Relaxed structures: Fm-3m CaF2(110) on Pbam Bi2Al4O9(010)

2 cells of CaF2(110) on 1 of Bi2Al4O9(010), with [001] along [001]; the film is strained by +4.6% and +0.3% in the plane and −1.9% along its normal. The learned potential PET-MAD placed the film on the substrate, for up to three pairs of terminations. DFT then relaxed up to 6 Å on each side of the interface, with the rest of the substrate held and the rest of the film rigid, and the same atoms of each slab alone.

The interface (20 Al, 10 Bi, 20 Ca, 40 F and 45 O atoms), relaxed in r2SCAN+rVV10:
135
Lattice="5.6766 0 0 0 7.6954 0 0 0 53.76" pbc="T T F"
Bi 5.572 1.95 6.648
O 1.671 2.85 6.895
O 4.438 3.17 7.822
Al 2.818 2.617 8.18
O 0.07 0.734 8.405
O 2.887 0.828 8.468
Al 1.49 7.62 9.334
Al 4.265 7.638 9.342
O 2.351 3.442 9.65
O 2.864 6.432 9.711
O 0.027 6.534 9.795
Bi 0.128 2.687 10.537
Al 2.767 4.877 10.551
O 1.446 0.922 10.888
O 4.269 0.934 10.88
O 4.231 4.781 11.578
O 1.386 4.856 11.669
Bi 5.615 6.415 11.937
Al 2.868 1.151 11.963
O 2.83 2.782 12.59
O 0 2.746 12.724
O 2.838 0 13.278
Al 1.477 3.848 13.278
Al 4.199 3.848 13.278
O 0 4.949 13.833
O 2.838 4.905 13.984
Bi 0 1.285 14.616
Al 2.838 6.551 14.592
O 1.421 2.874 14.948
O 4.256 2.874 14.948
O 1.421 6.722 15.659
O 4.256 6.722 15.659
Al 2.838 2.703 16.016
Bi 0 5.132 15.992
O 2.838 1.058 16.623
O 0 1.102 16.775
Al 1.477 0 17.329
Al 4.199 0 17.329
O 2.838 3.848 17.329
O 0 6.594 17.884
O 2.838 6.638 18.035
Al 2.838 4.992 18.642
Bi 0 2.563 18.666
O 1.421 0.974 18.999
O 4.256 0.974 18.999
O 1.421 4.821 19.71
O 4.256 4.821 19.71
Bi 0 6.411 20.043
Al 2.838 1.145 20.067
O 2.838 2.79 20.674
O 0 2.746 20.826
O 2.838 0 21.38
Al 1.477 3.848 21.38
Al 4.199 3.848 21.38
O 5.673 4.944 21.968
O 2.841 4.899 22.06
Al 2.831 6.527 22.664
Bi 0.024 1.322 22.766
O 1.439 2.902 23.08
O 4.263 2.878 23.05
O 1.431 6.71 23.747
O 4.24 6.724 23.741
Bi 5.637 5.056 24.139
Al 2.866 2.808 24.168
O 0.003 1.131 24.926
O 2.839 1.181 24.891
O 2.996 4.186 25.205
Al 1.455 7.681 25.295
Al 4.226 7.693 25.299
O 5.674 6.699 26.009
O 2.843 6.844 26.248
Al 2.898 5.064 26.717
O 1.527 4.686 27.741
O 4.212 4.782 27.847
Bi 0.095 6.099 28.155
Ca 3.003 4.158 29.941
F 1.683 2.231 30.091
F 4.349 2.235 30.085
F 1.663 6.239 30.139
F 4.376 6.236 30.21
Ca 3.019 0.446 30.376
Ca 0.183 2.34 31.883
F 1.602 4.241 31.914
F 4.448 4.227 31.919
Ca 0.195 6.133 32.035
F 1.579 0.384 32.081
F 4.474 0.399 32.082
Ca 3.035 4.218 33.841
Ca 3.035 0.403 33.932
F 1.622 2.331 33.857
F 4.448 2.331 33.868
F 1.631 6.137 33.882
F 4.446 6.138 33.88
F 1.607 0.386 35.758
F 4.465 0.385 35.758
Ca 0.198 2.31 35.758
F 1.607 4.234 35.758
F 4.465 4.233 35.758
Ca 0.198 6.158 35.758
Ca 3.036 0.386 37.641
F 1.627 2.309 37.642
F 4.445 2.31 37.641
Ca 3.036 4.234 37.641
F 1.627 6.157 37.642
F 4.445 6.158 37.641
F 1.607 0.386 39.524
F 4.465 0.385 39.525
Ca 0.198 2.31 39.524
F 1.607 4.234 39.524
F 4.465 4.233 39.525
Ca 0.198 6.158 39.524
Ca 3.036 0.386 41.407
F 1.627 2.309 41.407
F 4.445 2.31 41.407
Ca 3.036 4.234 41.407
F 1.627 6.157 41.407
F 4.445 6.158 41.407
F 1.612 0.385 43.3
F 4.465 0.385 43.3
Ca 0.198 2.311 43.258
F 1.612 4.232 43.3
F 4.465 4.232 43.3
Ca 0.198 6.159 43.258
F 1.631 2.308 45.148
F 4.433 2.307 45.149
F 1.631 6.155 45.148
F 4.433 6.155 45.149
Ca 3.035 0.384 45.27
Ca 3.035 4.231 45.27
Ca 0.196 2.306 46.876
Ca 0.196 6.154 46.876
F 1.51 0.383 47.073
F 4.561 0.382 47.079
F 1.51 4.231 47.073
F 4.561 4.23 47.079

The strained slab of Fm-3m CaF2(110) alone (20 Ca and 40 F atoms), relaxed in r2SCAN+rVV10:
60
Lattice="5.6766 0 0 0 7.6954 0 0 0 30.24" pbc="T T F"
F 1.76 2.273 6.644
F 4.392 2.273 6.644
F 1.761 6.121 6.644
F 4.392 6.121 6.645
Ca 3.076 0.349 6.823
Ca 3.076 4.197 6.823
Ca 0.238 2.274 8.438
Ca 0.238 6.121 8.439
F 1.639 0.349 8.554
F 4.513 0.35 8.555
F 1.638 4.198 8.554
F 4.513 4.197 8.555
Ca 3.076 0.351 10.445
F 1.666 2.275 10.406
F 4.488 2.274 10.406
Ca 3.076 4.198 10.445
F 1.665 6.122 10.406
F 4.487 6.122 10.406
F 1.646 0.352 12.296
F 4.504 0.351 12.297
Ca 0.237 2.275 12.296
F 1.646 4.199 12.296
F 4.504 4.198 12.297
Ca 0.237 6.123 12.296
Ca 3.075 0.351 14.179
F 1.666 2.274 14.18
F 4.484 2.276 14.179
Ca 3.075 4.199 14.179
F 1.666 6.122 14.18
F 4.484 6.123 14.179
F 1.646 0.352 16.062
F 4.504 0.351 16.063
Ca 0.237 2.275 16.062
F 1.646 4.199 16.062
F 4.504 4.198 16.063
Ca 0.237 6.123 16.062
Ca 3.075 0.351 17.945
F 1.666 2.274 17.945
F 4.484 2.276 17.945
Ca 3.075 4.199 17.945
F 1.666 6.122 17.945
F 4.484 6.123 17.945
F 1.651 0.35 19.838
F 4.504 0.35 19.838
Ca 0.237 2.276 19.796
F 1.651 4.197 19.838
F 4.504 4.198 19.838
Ca 0.237 6.124 19.796
F 1.67 2.273 21.686
F 4.473 2.272 21.687
F 1.67 6.121 21.686
F 4.473 6.12 21.687
Ca 3.074 0.349 21.808
Ca 3.074 4.197 21.808
Ca 0.236 2.272 23.414
Ca 0.236 6.119 23.414
F 1.549 0.349 23.611
F 4.6 0.348 23.617
F 1.549 4.196 23.611
F 4.6 4.195 23.617
